Relaxed structures from a DFT study of gaseous MoCl3(OEt); name: trichloro(ethoxo)molybdenum

They can include metastable forms and fragments. An ion may have rearranged or come apart. Learned potentials proposed many of the starting structures.

The neutral form of MoCl3(OEt) (2 C, 3 Cl, 5 H, 1 Mo and 1 O atoms, triplet), relaxed in ωB97X-D3(BJ):
12
pbc="F F F"
Mo -0.749 0.381 1.533
Cl -0.893 -0.072 3.723
Cl -2.842 0.142 0.734
Cl -0.14 2.549 1.453
C 0.128 -0.018 -1.459
C 1.051 -0.726 -0.483
O 0.512 -0.753 0.845
H 0.57 -0.02 -2.458
H -0.024 1.029 -1.175
H -0.843 -0.517 -1.513
H 2.023 -0.228 -0.427
H 1.207 -1.767 -0.774

The cation of MoCl3(OEt) (2 C, 3 Cl, 5 H, 1 Mo and 1 O atoms, charge +1, doublet), relaxed in ωB97X-D3(BJ):
12
pbc="F F F"
Mo -0.99 0.69 1.518
Cl -1.599 0.5 3.592
Cl -2.745 0.571 0.228
Cl -0.22 2.697 1.143
C 0.341 -0.425 -1.502
C 1.095 -0.709 -0.229
O 0.282 -0.373 0.959
H 0.976 -0.707 -2.344
H 0.107 0.637 -1.602
H -0.576 -1.014 -1.561
H 1.996 -0.105 -0.111
H 1.333 -1.763 -0.091

The anion of MoCl3(OEt) (2 C, 3 Cl, 5 H, 1 Mo and 1 O atoms, charge -1, quartet), relaxed in ωB97X-D3(BJ):
12
pbc="F F F"
Mo -0.693 0.479 1.77
Cl -1.252 -0.926 3.629
Cl -2.846 1.06 1.103
Cl 0.408 2.469 0.986
C 0.061 -0.263 -1.529
C 1.065 -0.489 -0.408
O 0.421 -0.731 0.822
H 0.576 -0.128 -2.486
H -0.532 0.632 -1.325
H -0.617 -1.117 -1.609
H 1.726 0.382 -0.324
H 1.683 -1.37 -0.629
